Relaxed point defects in SrCa2O3 (I4/mmm)

Each is one defect in a periodic cell, named by the atoms that it adds and removes. Nearby atoms may have rearranged, and its site needn't be the most stable one. Unless it was free, the lattice is the bulk crystal's, which may come from another functional.

One interstitial Ru atom (Ca18O27RuSr9, charge +2), relaxed in r2SCAN:
55
Lattice="-5.2402 -5.2402 -7.3741 -5.2402 5.2402 -7.3741 5.2402 -5.2402 -7.3741" pbc="T T T"
Ca -3.472 -6.956 -19.623
O -5.085 -5.141 -19.602
Ca -5.183 -5.234 -17.269
O -3.476 -3.54 -17.269
Ca -5.23 -1.83 -17.217
O -1.747 -1.694 -14.957
Sr -0.007 -7.024 -14.755
O -5.211 -5.264 -14.765
Sr -3.457 -3.508 -14.759
Sr -0.038 -3.508 -14.76
O -1.748 -5.292 -14.683
O -5.217 -1.794 -14.7
Sr -6.988 -0.059 -14.713
Ca -1.747 -0.728 -12.938
Ca -8.702 1.745 -12.253
Ca -5.273 1.745 -12.254
Ca -1.747 -8.556 -12.197
O 0.02 -7.003 -12.203
Ca -1.748 -5.481 -12.197
O -3.419 -3.561 -12.172
O -0.077 -3.559 -12.172
Ca -5.263 -1.717 -12.25
O -6.988 -0.04 -12.196
O -3.65 0.097 -12.228
Ru -1.749 -2.786 -11.631
O 1.737 -5.265 -9.955
O -1.748 -1.824 -9.988
O -5.228 -1.831 -9.903
O 1.732 -1.831 -9.903
Ca -6.989 -0.025 -9.868
Ca -3.553 0.006 -9.895
O -5.26 1.701 -9.895
O -1.747 1.655 -9.912
O -1.749 -5.449 -9.834
Ca -3.576 -3.644 -9.762
Ca 0.08 -3.642 -9.762
Ca -3.507 3.409 -9.842
Sr -5.127 -5.228 -7.517
Sr 1.632 -5.228 -7.518
O -3.457 -3.502 -7.427
O -0.039 -3.502 -7.428
Sr 1.752 -1.784 -7.381
Sr -1.748 -1.747 -7.394
O -3.525 -0.024 -7.389
Sr -1.748 1.711 -7.372
O -3.519 3.446 -7.325
O 3.492 -3.633 -7.19
O -1.748 -1.736 -4.893
Ca -3.464 -0.067 -4.906
Ca -0.032 -0.067 -4.906
O -1.749 1.713 -4.854
O 1.725 -1.763 -4.828
O 0.008 -0.025 -2.58
Ca -1.748 1.725 -2.566
Ca -1.748 -1.776 -2.538

One interstitial Ru atom (Ca18O27RuSr9, charge +4, atomic moments summing to 1.9 μB), loosely relaxed in r2SCAN:
55
Lattice="-5.2402 -5.2402 -7.3741 -5.2402 5.2402 -7.3741 5.2402 -5.2402 -7.3741" pbc="T T T"
O -4.997 -5.116 -19.571
O -3.462 -6.994 -17.293
Ca -4.995 -5.126 -17.203
O -3.403 -3.437 -17.248
O -5.236 -1.763 -14.898
O -5.208 -5.259 -14.795
O -1.748 -5.243 -14.667
Sr -3.5 -3.508 -14.728
Sr 0.003 -3.508 -14.728
Sr -3.5 -0.053 -14.683
Sr 0.006 -0.053 -14.683
O -1.748 -2.069 -13.588
Ca -1.749 -5.739 -12.402
Ca -1.746 -8.554 -12.286
Ca -8.672 -1.707 -12.26
Ca -5.303 -1.708 -12.259
O -6.988 -0.014 -12.282
O 0.051 -7.048 -12.224
O -3.624 -3.553 -12.155
O 0.13 -3.551 -12.155
O -3.739 0.121 -12.197
Ru -1.748 -3.211 -11.908
Ca -1.748 -0.648 -11.869
O -1.748 -4.795 -10.351
O -1.748 -2.133 -10.223
O -1.749 1.442 -10.039
Ca 0.165 -7.026 -9.897
O 1.812 -5.317 -9.887
O -5.274 -1.754 -9.917
Ca -6.989 -0.002 -9.916
O -5.333 1.804 -9.874
Ca -3.712 -3.572 -9.777
Ca 0.215 -3.572 -9.777
Ca -3.742 0.114 -9.829
Sr -1.748 -1.765 -7.502
Sr -1.747 1.725 -7.451
O -3.499 3.477 -7.523
Sr -1.748 -5.26 -7.428
O -3.515 -3.546 -7.444
O 0.019 -3.545 -7.445
Sr -5.235 -1.791 -7.424
Sr 1.74 -1.792 -7.425
O -3.528 -0.018 -7.422
O 3.493 -3.573 -7.26
Ca -3.434 -3.485 -4.97
Ca -0.06 -3.486 -4.97
O -1.748 -1.728 -4.99
Ca -3.434 -0.033 -4.953
Ca -0.06 -0.034 -4.952
O 1.694 -1.81 -4.85
O -1.748 1.723 -4.889
Ca -1.749 -1.751 -2.742
Ca -1.748 1.713 -2.551
Ca 1.579 -1.787 -2.523
O -0.068 -0.077 -2.514

One interstitial Ru atom (Ca18O27RuSr9, atomic moments summing to 1.9 μB), loosely relaxed in r2SCAN:
55
Lattice="-5.2402 -5.2402 -7.3741 -5.2402 5.2402 -7.3741 5.2402 -5.2402 -7.3741" pbc="T T T"
Ca -3.51 -3.495 -19.641
O -3.381 -6.869 -17.309
Ca -5.216 -5.21 -17.266
O -3.511 -3.495 -17.282
Sr -3.522 -3.496 -14.754
O -8.709 -1.719 -14.791
O -5.264 -1.719 -14.791
Sr -3.47 -6.959 -14.736
Sr -0.022 -6.96 -14.735
O -1.746 -5.197 -14.681
O -1.747 -1.793 -14.68
Sr -3.47 -0.031 -14.735
Sr -0.022 -0.032 -14.736
Ca -1.746 -5.242 -12.283
O -3.746 -3.495 -12.291
O 0.252 -3.495 -12.292
Ca -8.683 -1.689 -12.343
Ca -5.289 -1.689 -12.343
Ca -1.746 -1.748 -12.283
O -6.987 0.034 -12.254
Ca -5.222 1.745 -12.267
O -3.468 -6.974 -12.231
O -0.024 -6.976 -12.231
O -3.468 -0.016 -12.231
O -0.024 -0.015 -12.232
Ca -1.746 1.745 -12.237
Ca -4.173 -3.495 -9.992
Ca 0.68 -3.496 -9.993
Ca 0.025 -7.021 -9.891
O -1.745 -5.472 -9.943
O 1.861 -5.363 -9.935
Ru -1.746 -3.495 -9.917
O -5.353 -1.628 -9.935
O -1.747 -1.518 -9.943
Ca -6.988 0.047 -9.904
Ca -3.517 0.031 -9.892
O -5.22 1.745 -9.908
O -1.745 1.745 -9.93
O 3.495 -3.495 -7.526
Sr -1.745 -5.157 -7.413
Sr -1.747 -1.834 -7.413
O -3.469 -0.031 -7.418
O -0.024 -0.031 -7.417
Sr -5.21 1.746 -7.38
Sr -1.746 1.745 -7.412
O -3.629 -3.496 -7.208
O 0.137 -3.495 -7.209
Ca -3.443 -0.061 -4.969
Ca -0.049 -0.061 -4.969
O -1.747 -1.785 -4.88
O -1.747 1.745 -4.843
O -0.112 -0.122 -2.561
Ca -1.746 -1.798 -2.53
Ca 1.723 -1.781 -2.518
Ca -1.747 1.745 -2.532

One interstitial Ru atom (Ca18O27RuSr9, charge -2), relaxed in r2SCAN:
55
Lattice="-5.2402 -5.2402 -7.3741 -5.2402 5.2402 -7.3741 5.2402 -5.2402 -7.3741" pbc="T T T"
O -5.222 -5.236 -19.617
Ca -6.967 -3.495 -19.604
Ca -3.486 -3.495 -19.647
O -3.4 -6.895 -17.302
Ca -5.191 -5.186 -17.27
O -6.958 -3.495 -17.307
O -3.454 -3.495 -17.275
Ca -5.19 -1.806 -17.269
O -1.732 -8.736 -14.874
Sr -6.974 -3.496 -14.797
O -8.704 -1.728 -14.779
O -5.243 -1.725 -14.773
Sr -3.457 -6.954 -14.733
Sr -0.007 -6.957 -14.736
O -1.735 -5.195 -14.705
Sr -3.503 -3.495 -14.744
O -1.734 -1.795 -14.702
Sr -3.457 -0.038 -14.731
Sr -0.006 -0.033 -14.737
O -3.821 -3.496 -12.366
Ca -5.297 -1.679 -12.353
O 0.256 -3.495 -12.319
Ca -8.686 -1.697 -12.33
O -6.985 0.032 -12.259
Ca -5.218 1.745 -12.265
O -3.474 -6.985 -12.235
O 0.018 -6.997 -12.242
Ca -1.734 -5.188 -12.17
Ca -1.735 -1.801 -12.17
O -3.475 -0.005 -12.235
Ca -4.268 -3.494 -10.033
Ca -3.476 -6.96 -9.897
O -1.598 -5.613 -9.935
O 1.842 -5.338 -9.928
Ru -1.977 -3.495 -9.922
Ca 0.435 -3.498 -9.95
Ca 3.389 -3.496 -9.912
O -5.383 -1.563 -9.937
O -1.605 -1.374 -9.934
Ca -3.478 -0.027 -9.897
Ca -6.984 0.051 -9.902
O -5.212 1.745 -9.914
Ca -6.981 3.439 -9.903
Sr -1.745 -5.134 -7.511
Sr -1.745 -1.856 -7.511
O -3.464 -0.023 -7.405
O -0.002 -0.025 -7.4
Sr -5.203 1.745 -7.395
O 0.163 -3.495 -7.204
O -3.643 -3.494 -7.142
Ca -3.446 -0.054 -4.956
Ca -0.057 -0.072 -4.978
O -1.744 -1.784 -4.885
O -1.755 1.744 -4.853
O -0.141 -0.186 -2.562

One interstitial Ru atom (Ca18O27RuSr9, charge -1, atomic moments summing to 1 μB), loosely relaxed in r2SCAN:
55
Lattice="-5.2402 -5.2402 -7.3741 -5.2402 5.2402 -7.3741 5.2402 -5.2402 -7.3741" pbc="T T T"
Ca -6.972 -3.495 -19.608
Ca -3.498 -3.494 -19.632
O -3.393 -6.899 -17.311
Ca -5.205 -5.198 -17.264
O -6.964 -3.495 -17.306
O -3.478 -3.496 -17.277
Ca -5.203 -1.794 -17.263
O -1.736 -8.735 -14.878
Sr -6.98 -3.495 -14.792
Sr -3.506 -3.496 -14.758
O -8.703 -1.724 -14.78
O -5.25 -1.722 -14.778
Sr -3.46 -6.956 -14.739
Sr -0.005 -6.967 -14.745
O -1.734 -5.201 -14.686
O -1.734 -1.789 -14.685
Sr -3.46 -0.034 -14.739
Sr -0.005 -0.023 -14.745
Ca -5.294 -1.683 -12.365
O -3.775 -3.495 -12.347
O 0.232 -3.496 -12.304
Ca -8.69 -1.704 -12.338
O -6.984 0.026 -12.252
Ca -5.212 1.745 -12.26
O -3.465 -6.978 -12.232
O -0.005 -6.978 -12.235
Ca -1.728 -5.222 -12.247
Ca -1.727 -1.768 -12.247
O -3.465 -0.013 -12.233
O -0.005 -0.012 -12.236
Ca -4.263 -3.495 -10.075
Ca 0.496 -3.497 -9.959
Ca -3.493 -6.979 -9.893
O -1.638 -5.553 -9.946
O 1.849 -5.333 -9.937
Ru -1.923 -3.495 -9.88
Ca 3.418 -3.496 -9.903
O -5.372 -1.573 -9.942
O -1.643 -1.436 -9.945
Ca -6.988 0.05 -9.898
Ca -3.494 -0.01 -9.893
O -5.215 1.746 -9.913
Ca -6.988 3.44 -9.899
Sr -1.74 -5.157 -7.443
Sr -1.742 -1.833 -7.442
O -3.464 -0.026 -7.406
O -0.01 -0.028 -7.405
Sr -5.204 1.745 -7.395
O 0.146 -3.495 -7.194
O -3.616 -3.495 -7.133
Ca -0.054 -0.067 -4.991
Ca -3.448 -0.047 -4.965
O -1.743 -1.778 -4.878
O -1.747 1.745 -4.845
O -0.131 -0.177 -2.568

One interstitial Ru atom (Ca18O27RuSr9, charge +1, atomic moments summing to 2.8 μB), loosely relaxed in r2SCAN:
55
Lattice="-5.2402 -5.2402 -7.3741 -5.2402 5.2402 -7.3741 5.2402 -5.2402 -7.3741" pbc="T T T"
O -5.09 -5.125 -19.596
Ca -5.212 -5.264 -17.253
O -3.473 -3.526 -17.261
Ca -5.219 -1.817 -17.194
O -1.747 -1.633 -14.946
O -5.214 -5.251 -14.765
O -1.747 -5.321 -14.716
Sr -3.447 -3.505 -14.727
Sr -0.047 -3.505 -14.73
O -5.215 -1.781 -14.712
Sr -6.987 -0.046 -14.735
Ca -1.749 -0.812 -12.795
Ca -1.744 -8.615 -12.208
O 0.04 -7.049 -12.193
Ca -1.756 -5.657 -12.229
O -3.66 -3.536 -12.164
O 0.177 -3.517 -12.164
Ca -8.704 -1.725 -12.249
Ca -5.265 -1.728 -12.249
O -6.986 -0.026 -12.197
O -3.648 0.11 -12.22
Ca -8.689 1.746 -12.248
Ca -5.284 1.744 -12.249
Ru -1.743 -3.115 -11.927
O -1.747 -1.829 -10.001
O -1.751 -5.467 -9.856
O -5.232 -5.246 -9.942
O 1.733 -5.242 -9.943
O -5.254 -1.794 -9.891
O 1.763 -1.791 -9.891
Ca -6.988 -0.014 -9.851
Ca -3.529 -0.022 -9.877
O -5.265 1.717 -9.888
O -1.749 1.661 -9.915
Ca -3.544 -3.54 -9.794
Ca 0.047 -3.533 -9.792
Ca -3.519 3.42 -9.817
Sr -5.149 -5.204 -7.5
Sr 1.653 -5.205 -7.499
O -3.453 -3.493 -7.432
O -0.042 -3.492 -7.432
Sr -5.229 -1.778 -7.384
Sr 1.733 -1.778 -7.382
Sr -1.748 -1.734 -7.414
O -3.523 -0.011 -7.388
Sr -1.749 1.721 -7.369
O -3.521 3.461 -7.339
O 3.492 -3.584 -7.191
O -1.748 -1.737 -4.88
Ca -3.456 -0.041 -4.897
Ca -0.039 -0.041 -4.899
O 1.699 -1.815 -4.817
O -1.747 1.722 -4.843
Ca -1.746 1.735 -2.555
Ca -1.752 -1.761 -2.517

One interstitial Ru atom (Ca18O27RuSr9, charge +3, atomic moments summing to 2.8 μB), relaxed in r2SCAN:
55
Lattice="-5.2402 -5.2402 -7.3741 -5.2402 5.2402 -7.3741 5.2402 -5.2402 -7.3741" pbc="T T T"
O -5.04 -5.101 -19.563
O -3.469 -6.987 -17.296
O -3.427 -3.447 -17.25
Ca -5.076 -5.16 -17.188
O -5.235 -1.766 -14.879
O -5.216 -5.258 -14.771
O -1.748 -5.293 -14.763
Sr -3.499 -3.525 -14.742
Sr 0.003 -3.525 -14.742
Sr -3.5 -0.056 -14.701
Sr 0.005 -0.057 -14.701
O -1.748 -2.041 -13.744
Ca -1.749 -5.793 -12.461
Ca -1.747 -8.615 -12.275
Ca -8.681 -1.709 -12.251
Ca -5.294 -1.709 -12.251
O -6.988 -0.016 -12.283
O 0.061 -7.068 -12.241
O -3.665 -3.523 -12.181
O 0.17 -3.522 -12.181
O -3.696 0.137 -12.189
Ru -1.748 -3.298 -12.044
Ca -1.748 -0.775 -11.913
O -1.748 -4.842 -10.396
O -1.748 -1.9 -10.011
O -1.748 1.614 -9.992
Ca 0.123 -7.031 -9.9
O 1.797 -5.306 -9.88
O -5.266 -1.747 -9.921
Ca -6.988 -0.01 -9.898
O -5.309 1.793 -9.876
Ca -3.626 -3.512 -9.799
Ca 0.131 -3.512 -9.799
Ca -3.66 0.08 -9.814
Sr -1.748 -1.761 -7.46
O -3.5 3.474 -7.505
Sr -1.748 -5.267 -7.421
O -3.505 -3.56 -7.436
O 0.009 -3.56 -7.437
Sr -5.218 -1.808 -7.438
Sr 1.722 -1.809 -7.439
O -3.52 -0.017 -7.398
Sr -1.747 1.731 -7.415
O 3.493 -3.564 -7.283
Ca -3.443 -3.492 -4.941
Ca -0.052 -3.492 -4.94
O 1.683 -1.828 -4.867
O -1.748 -1.734 -4.934
Ca -3.444 -0.028 -4.923
Ca -0.051 -0.029 -4.923
O -1.748 1.731 -4.872
Ca -1.748 -1.757 -2.701
Ca 1.622 -1.792 -2.526
O -0.052 -0.066 -2.507
Ca -1.748 1.713 -2.539
